Relaxed structures from a DFT study of the Si vacancy at the Si core of the Lomer edge dislocation in SiC (F-43m)

They can include metastable forms and reference structures, such as a clean host or a free molecule. Learned potentials proposed many of the starting structures, and made any amorphous part.

The defect in the perfect supercell (C288Si287, charge -2, net moment 2 μB), relaxed in r2SCAN:
575
Lattice="16.0065 -15.0911 0 16.0065 15.0911 0 0 0 12.3218" pbc="T T T"
C 16.007 -13.205 0
Si 17.784 -12.577 0.002
C 12.445 -10.696 -0.001
C 17.777 -10.693 0.002
Si 14.223 -10.063 0.001
Si 19.552 -10.066 0.005
C 8.891 -8.181 -0.001
C 14.22 -8.176 0.001
C 19.538 -8.185 0.007
Si 21.308 -7.56 0.01
Si 10.668 -7.548 0
Si 15.998 -7.547 0.002
C 10.668 -5.66 0
C 15.999 -5.66 0.001
Si 7.115 -5.031 0
Si 12.446 -5.028 0
Si 17.778 -5.033 0
C 7.116 -3.143 0.001
C 12.447 -3.14 0.001
C 28.48 -3.135 -0.001
Si 3.563 -2.514 0
Si 8.893 -2.511 0.001
Si 14.226 -2.511 0
C 3.562 -0.627 0.001
C 8.893 -0.622 0.002
C 14.226 -0.623 0.001
C 30.243 -0.627 -0.001
Si 0.006 0.001 -0.001
Si 5.339 0.004 0.002
Si 10.67 0.01 0.002
Si 16.006 0.002 -0.001
C 5.337 1.891 0.003
C 10.668 1.9 0.004
C 16.005 1.889 0.001
Si 7.114 2.526 0.004
Si 12.447 2.528 0.003
C 7.111 4.415 0.004
C 12.446 4.416 0.004
C 17.785 4.4 0
Si 14.227 5.038 0.003
Si 8.889 5.052 0.004
C 8.89 6.94 0.015
C 14.229 6.924 0.002
C 19.565 6.912 0
Si 16.009 7.548 0.001
Si 21.343 7.54 -0.001
C 16.015 9.434 0
C 21.345 9.429 0
Si 17.792 10.061 0.001
C 17.793 11.948 0
Si 14.245 12.581 0
Si 15.117 -12.577 1.54
C 15.112 -10.691 1.541
C 20.449 -10.689 1.544
Si 11.557 -10.066 1.539
Si 16.89 -10.062 1.542
C 11.556 -8.178 1.54
C 16.885 -8.176 1.544
C 22.227 -8.174 1.544
Si 13.333 -7.546 1.541
Si 18.661 -7.549 1.546
C 8.003 -5.662 1.54
C 13.334 -5.658 1.541
C 18.668 -5.664 1.539
C 24.022 -5.674 1.545
Si 9.78 -5.029 1.54
Si 15.112 -5.028 1.541
Si 20.449 -5.04 1.534
Si 25.787 -5.021 1.48
C 20.46 -3.159 1.527
C 25.8 -3.151 1.535
C 4.451 -3.145 1.541
C 9.781 -3.141 1.541
C 15.115 -3.141 1.54
Si 22.253 -2.573 1.507
Si 6.228 -2.514 1.541
Si 11.559 -2.509 1.541
Si 16.895 -2.515 1.537
Si 27.578 -2.517 1.536
C 22.246 -0.672 1.516
C 0.894 -0.628 1.54
C 6.227 -0.626 1.542
C 11.558 -0.621 1.542
C 16.895 -0.628 1.538
C 27.573 -0.634 1.537
Si 2.672 0.001 1.541
Si 8.004 0.007 1.542
Si 13.336 0.009 1.542
Si 18.676 -0.005 1.535
Si 24.023 -0.04 1.52
Si 29.35 -0.002 1.538
C 2.668 1.887 1.542
C 8.002 1.894 1.543
C 13.335 1.897 1.543
C 18.675 1.881 1.537
C 24.016 1.856 1.528
C 29.346 1.884 1.539
Si 4.446 2.517 1.543
Si 9.779 2.528 1.545
Si 15.115 2.521 1.542
Si 20.456 2.504 1.534
Si 25.789 2.501 1.535
C 9.776 4.417 1.546
C 15.114 4.407 1.543
C 20.454 4.392 1.538
C 25.787 4.39 1.538
Si 6.22 5.033 1.547
Si 16.895 5.031 1.541
Si 22.233 5.02 1.537
Si 11.549 5.059 1.534
C 16.896 6.917 1.541
C 22.232 6.909 1.539
C 11.544 6.962 1.521
Si 18.676 7.543 1.54
Si 24.009 7.541 1.539
Si 13.334 7.558 1.536
C 13.336 9.441 1.532
C 18.678 9.43 1.541
Si 15.121 10.065 1.537
Si 20.456 10.059 1.54
C 15.127 11.95 1.54
Si 16.904 12.577 1.54
Si 8.007 7.54 1.561
C 10.671 9.438 3.049
C 16.007 -13.205 3.08
Si 17.785 -12.576 3.081
C 12.447 -10.692 3.08
C 17.782 -10.689 3.082
Si 14.224 -10.061 3.081
Si 19.56 -10.06 3.084
C 8.891 -8.18 3.079
C 14.222 -8.174 3.082
C 19.559 -8.175 3.083
Si 10.668 -7.547 3.08
Si 15.999 -7.545 3.083
Si 21.339 -7.548 3.084
C 10.668 -5.659 3.081
C 16.002 -5.658 3.08
C 21.344 -5.663 3.074
Si 7.115 -5.032 3.081
Si 12.445 -5.027 3.081
Si 17.781 -5.032 3.078
Si 23.127 -5.037 3.073
C 23.13 -3.157 3.067
C 7.116 -3.144 3.081
C 12.447 -3.138 3.082
C 17.787 -3.145 3.075
C 28.462 -3.143 3.078
Si 3.562 -2.516 3.081
Si 8.893 -2.511 3.082
Si 14.226 -2.509 3.08
Si 19.57 -2.522 3.07
Si 24.907 -2.526 3.071
C 3.56 -0.629 3.081
C 8.893 -0.623 3.083
C 14.225 -0.621 3.082
C 19.569 -0.637 3.072
C 24.906 -0.642 3.073
C 30.239 -0.629 3.079
Si 0.004 0 3.08
Si 5.338 0.002 3.082
Si 10.669 0.01 3.083
Si 16.006 0.004 3.079
Si 21.352 -0.024 3.064
Si 26.682 -0.006 3.076
C 5.335 1.888 3.083
C 10.667 1.898 3.086
C 16.004 1.89 3.081
C 21.348 1.867 3.07
C 26.679 1.88 3.078
Si 7.113 2.52 3.085
Si 12.443 2.532 3.082
Si 17.785 2.513 3.078
Si 23.126 2.496 3.072
Si 28.456 2.513 3.079
C 7.111 4.405 3.087
C 12.439 4.425 3.08
C 17.784 4.4 3.08
C 23.123 4.387 3.075
Si 8.889 5.035 3.092
Si 14.222 5.04 3.082
Si 19.565 5.024 3.079
Si 24.899 5.022 3.078
C 8.891 6.916 3.1
C 14.221 6.926 3.081
C 19.564 6.912 3.08
Si 16.003 7.548 3.081
Si 21.343 7.539 3.08
Si 10.665 7.558 3.079
C 16.005 9.434 3.079
C 21.344 9.428 3.08
Si 12.45 10.065 3.074
Si 17.787 10.06 3.08
C 17.79 11.947 3.08
Si 14.234 12.577 3.079
Si 15.117 -12.576 4.62
C 15.115 -10.689 4.621
C 20.45 -10.688 4.624
Si 11.558 -10.063 4.62
Si 16.893 -10.06 4.622
C 11.557 -8.175 4.62
C 16.891 -8.173 4.622
C 22.228 -8.173 4.627
Si 13.334 -7.544 4.621
Si 18.67 -7.545 4.622
Si 24.007 -7.543 4.635
C 8.004 -5.662 4.621
C 13.334 -5.657 4.62
C 18.672 -5.659 4.617
C 24.012 -5.661 4.618
Si 9.781 -5.029 4.621
Si 15.111 -5.027 4.619
Si 20.453 -5.033 4.614
Si 25.789 -5.028 4.619
C 4.45 -3.146 4.621
C 9.781 -3.14 4.622
C 15.116 -3.14 4.619
C 20.456 -3.148 4.612
C 25.794 -3.147 4.615
Si 6.228 -2.514 4.622
Si 11.558 -2.507 4.623
Si 16.896 -2.514 4.617
Si 22.236 -2.522 4.606
Si 27.573 -2.516 4.617
C 0.893 -0.629 4.62
C 6.227 -0.627 4.623
C 11.557 -0.618 4.625
C 16.897 -0.628 4.618
C 22.238 -0.639 4.611
C 27.572 -0.631 4.617
Si 2.671 0.001 4.621
Si 8.004 0.006 4.624
Si 13.335 0.012 4.623
Si 18.678 -0.004 4.614
Si 24.016 -0.01 4.614
Si 29.349 0 4.619
C 2.668 1.887 4.622
C 8.002 1.893 4.626
C 13.332 1.903 4.625
C 18.677 1.882 4.617
C 24.014 1.875 4.616
C 29.346 1.886 4.62
Si 4.446 2.517 4.624
Si 9.779 2.526 4.629
Si 15.114 2.523 4.622
Si 20.458 2.503 4.614
Si 25.791 2.509 4.618
C 9.776 4.412 4.635
C 15.111 4.41 4.624
C 20.456 4.391 4.617
C 25.788 4.396 4.619
Si 6.222 5.033 4.626
Si 11.552 5.047 4.629
Si 16.893 5.032 4.621
Si 22.234 5.018 4.618
C 11.55 6.934 4.63
C 16.892 6.918 4.622
C 22.233 6.908 4.619
Si 18.673 7.542 4.62
Si 24.01 7.541 4.62
Si 13.332 7.554 4.625
C 13.334 9.438 4.621
C 18.675 9.43 4.62
Si 15.116 10.063 4.62
Si 20.455 10.058 4.62
C 15.122 11.949 4.619
Si 16.901 12.576 4.62
C 23.126 -3.145 6.148
C 16.008 -13.204 6.161
Si 17.786 -12.574 6.162
C 12.448 -10.691 6.16
C 17.783 -10.688 6.163
Si 14.225 -10.06 6.161
Si 19.561 -10.059 6.164
C 8.891 -8.179 6.16
C 14.222 -8.174 6.161
C 19.559 -8.173 6.163
Si 10.668 -7.547 6.161
Si 16 -7.544 6.16
Si 21.338 -7.543 6.164
C 10.669 -5.658 6.161
C 15.999 -5.657 6.158
C 21.341 -5.658 6.156
Si 7.115 -5.031 6.161
Si 12.446 -5.027 6.161
Si 17.777 -5.03 6.155
Si 23.121 -5.026 6.152
C 7.116 -3.143 6.162
C 12.448 -3.139 6.162
C 17.785 -3.144 6.157
C 28.463 -3.141 6.158
Si 3.562 -2.515 6.16
Si 8.893 -2.51 6.163
Si 14.227 -2.509 6.16
Si 19.565 -2.518 6.153
Si 24.906 -2.52 6.155
C 3.561 -0.628 6.161
C 8.893 -0.621 6.165
C 14.226 -0.621 6.161
C 19.567 -0.633 6.156
C 24.906 -0.637 6.157
C 30.24 -0.628 6.159
Si 0.004 0.001 6.16
Si 5.338 0.003 6.163
Si 10.669 0.014 6.167
Si 16.007 0.003 6.159
Si 21.348 -0.009 6.154
Si 26.683 -0.004 6.158
C 5.336 1.89 6.164
C 10.665 1.905 6.173
C 16.006 1.89 6.16
C 21.346 1.876 6.157
C 26.68 1.882 6.159
Si 7.113 2.523 6.166
Si 12.443 2.535 6.17
Si 17.787 2.513 6.158
Si 23.126 2.5 6.16
Si 28.457 2.514 6.159
C 7.11 4.41 6.169
C 12.437 4.427 6.177
C 17.785 4.4 6.159
C 23.123 4.389 6.16
Si 8.886 5.046 6.176
Si 14.222 5.041 6.167
Si 19.565 5.023 6.158
Si 24.899 5.024 6.16
C 8.885 6.93 6.184
C 14.219 6.927 6.169
C 19.565 6.911 6.159
Si 16.002 7.548 6.163
Si 21.344 7.539 6.16
Si 10.662 7.563 6.181
C 10.669 9.443 6.194
C 16.006 9.434 6.161
C 21.345 9.428 6.16
Si 12.45 10.067 6.167
Si 17.788 10.06 6.16
C 17.791 11.947 6.159
Si 14.235 12.578 6.159
Si 15.118 -12.575 7.701
C 15.114 -10.69 7.701
C 20.45 -10.685 7.705
Si 11.558 -10.064 7.701
Si 16.891 -10.06 7.702
C 11.556 -8.177 7.701
C 16.887 -8.174 7.701
C 22.225 -8.165 7.71
Si 13.333 -7.545 7.701
Si 18.663 -7.545 7.7
Si 24.001 -7.523 7.726
C 8.004 -5.661 7.701
C 13.334 -5.657 7.701
C 18.66 -5.66 7.693
C 24.011 -5.647 7.692
Si 9.781 -5.029 7.702
Si 15.112 -5.028 7.699
Si 20.436 -5.03 7.686
C 4.451 -3.144 7.701
C 9.782 -3.14 7.702
C 15.115 -3.141 7.7
C 20.454 -3.147 7.694
C 25.8 -3.142 7.694
Si 6.228 -2.512 7.702
Si 11.559 -2.508 7.702
Si 16.895 -2.515 7.698
Si 22.237 -2.527 7.689
Si 27.58 -2.513 7.698
C 0.895 -0.627 7.7
C 6.228 -0.624 7.703
C 11.559 -0.62 7.704
C 16.896 -0.628 7.699
C 22.237 -0.641 7.696
C 27.574 -0.63 7.697
Si 2.673 0.002 7.702
Si 8.005 0.01 7.705
Si 13.337 0.009 7.702
Si 18.676 -0.004 7.697
Si 24.021 -0.029 7.706
Si 29.351 0 7.699
C 2.67 1.889 7.702
C 8.002 1.9 7.708
C 13.336 1.897 7.705
C 18.676 1.883 7.699
C 24.016 1.864 7.704
C 29.347 1.886 7.7
Si 4.447 2.52 7.704
Si 9.775 2.542 7.717
Si 15.116 2.521 7.702
Si 20.456 2.506 7.698
Si 25.79 2.505 7.701
C 9.767 4.443 7.73
C 15.115 4.407 7.703
C 20.454 4.393 7.699
C 25.788 4.393 7.7
Si 6.22 5.041 7.708
Si 16.896 5.031 7.701
Si 22.233 5.021 7.7
Si 11.547 5.068 7.725
C 16.896 6.917 7.701
C 22.232 6.91 7.7
C 11.535 6.97 7.742
Si 18.676 7.543 7.7
Si 24.01 7.542 7.701
Si 13.33 7.561 7.714
C 13.338 9.443 7.708
C 18.679 9.43 7.699
Si 15.122 10.066 7.703
Si 20.457 10.059 7.7
C 15.129 11.951 7.698
Si 16.905 12.578 7.699
Si 25.787 -5.011 7.76
C 16.008 -13.203 9.241
Si 17.785 -12.575 9.242
C 12.446 -10.694 9.241
C 17.78 -10.69 9.243
Si 14.223 -10.063 9.241
Si 19.557 -10.06 9.245
C 8.891 -8.18 9.241
C 14.221 -8.175 9.241
C 19.546 -8.177 9.242
Si 10.668 -7.548 9.241
Si 15.998 -7.546 9.241
Si 21.319 -7.547 9.242
C 10.669 -5.659 9.242
C 15.998 -5.659 9.24
C 21.298 -5.667 9.228
Si 7.116 -5.031 9.241
Si 12.446 -5.028 9.242
Si 17.776 -5.033 9.237
Si 23.07 -5.041 9.197
C 23.131 -3.161 9.23
C 7.117 -3.143 9.242
C 12.448 -3.14 9.242
C 17.783 -3.146 9.238
C 28.484 -3.132 9.234
Si 3.564 -2.513 9.241
Si 8.893 -2.51 9.243
Si 14.226 -2.511 9.241
Si 19.564 -2.521 9.236
C 3.562 -0.626 9.242
C 8.893 -0.621 9.244
C 14.226 -0.623 9.242
C 19.565 -0.636 9.238
C 30.245 -0.625 9.239
Si 0.007 0.003 9.241
Si 5.34 0.006 9.243
Si 10.67 0.012 9.245
Si 16.006 0.002 9.24
Si 21.347 -0.017 9.238
Si 26.684 -0.016 9.241
C 5.338 1.895 9.245
C 10.669 1.902 9.248
C 16.006 1.889 9.241
C 21.345 1.872 9.24
C 26.678 1.873 9.24
Si 7.115 2.531 9.248
Si 12.447 2.529 9.245
Si 17.786 2.513 9.239
Si 23.124 2.498 9.241
Si 28.455 2.509 9.24
C 12.446 4.417 9.249
C 17.785 4.4 9.241
C 23.122 4.388 9.24
Si 14.227 5.038 9.244
Si 19.565 5.025 9.24
Si 24.898 5.022 9.241
C 14.229 6.924 9.244
C 19.565 6.913 9.24
Si 16.009 7.548 9.242
Si 21.344 7.541 9.24
C 16.015 9.435 9.239
C 21.345 9.429 9.241
Si 17.793 10.061 9.239
C 17.793 11.948 9.24
Si 14.247 12.583 9.237
Si 24.93 -2.586 9.255
C 24.918 -0.68 9.254
C 7.11 4.423 9.252
Si 8.874 5.09 9.28
C 8.852 7.02 9.315
Si 10.643 7.621 9.306
Si 12.47 10.085 9.258
C 10.646 9.543 9.416
Si 15.116 -12.578 10.781
C 15.112 -10.692 10.782
C 20.447 -10.686 10.787
Si 11.556 -10.066 10.781
Si 16.889 -10.063 10.783
C 11.556 -8.178 10.781
C 16.884 -8.177 10.783
C 22.189 -8.163 10.791
Si 18.659 -7.55 10.784
Si 13.333 -7.546 10.782
C 8.004 -5.662 10.782
C 13.334 -5.659 10.782
C 18.659 -5.664 10.779
Si 9.781 -5.029 10.782
Si 15.112 -5.029 10.781
Si 20.434 -5.041 10.776
C 26.242 -4.866 10.775
C 25.872 -3.34 10.771
C 20.454 -3.157 10.774
C 4.451 -3.144 10.782
C 9.782 -3.141 10.783
C 15.115 -3.142 10.781
Si 22.242 -2.553 10.77
Si 6.228 -2.513 10.782
Si 11.559 -2.509 10.783
Si 16.894 -2.516 10.779
Si 27.601 -2.53 10.776
C 22.239 -0.66 10.776
C 0.896 -0.626 10.781
C 6.228 -0.624 10.783
C 11.559 -0.621 10.784
C 16.895 -0.629 10.78
C 27.575 -0.642 10.777
Si 2.673 0.002 10.782
Si 8.004 0.009 10.784
Si 13.337 0.008 10.783
Si 18.675 -0.005 10.778
Si 24.019 -0.034 10.777
Si 29.353 -0.004 10.779
C 2.669 1.888 10.783
C 8.003 1.898 10.786
C 13.336 1.896 10.784
C 18.675 1.882 10.78
C 24.014 1.86 10.778
C 29.345 1.882 10.78
Si 4.446 2.52 10.785
Si 9.779 2.534 10.786
Si 15.116 2.52 10.782
Si 20.455 2.505 10.779
Si 25.788 2.501 10.779
C 9.777 4.425 10.791
C 15.116 4.407 10.784
C 20.454 4.393 10.78
C 25.787 4.39 10.78
Si 6.217 5.043 10.788
Si 11.557 5.049 10.788
Si 16.896 5.031 10.782
Si 22.233 5.02 10.78
C 11.563 6.932 10.788
C 16.898 6.918 10.782
C 22.232 6.909 10.781
Si 18.677 7.544 10.781
Si 24.009 7.541 10.781
Si 13.344 7.556 10.784
C 13.362 9.441 10.78
C 18.679 9.431 10.781
Si 15.134 10.066 10.781
Si 20.457 10.06 10.781
C 15.131 11.952 10.78
Si 16.907 12.579 10.781
Si 23.913 -7.417 10.894
C 10.638 9.533 12.143
C 21.312 -5.686 12.311
Si 23.13 -5.205 12.274
C 23.156 -3.257 12.264
C 17.784 -3.147 12.319
Si 24.932 -2.609 12.286
Si 19.565 -2.525 12.314
C 24.916 -0.695 12.295
C 19.565 -0.638 12.316
Si 21.348 -0.021 12.312
Si 26.682 -0.022 12.314
C 21.345 1.869 12.317
C 26.677 1.869 12.318
Si 17.785 2.513 12.32
Si 23.124 2.496 12.316
Si 28.454 2.507 12.32
C 23.122 4.387 12.319
Si 19.565 5.025 12.32
Si 24.898 5.021 12.32
Si 10.652 7.601 12.282
Si 12.465 10.08 12.301
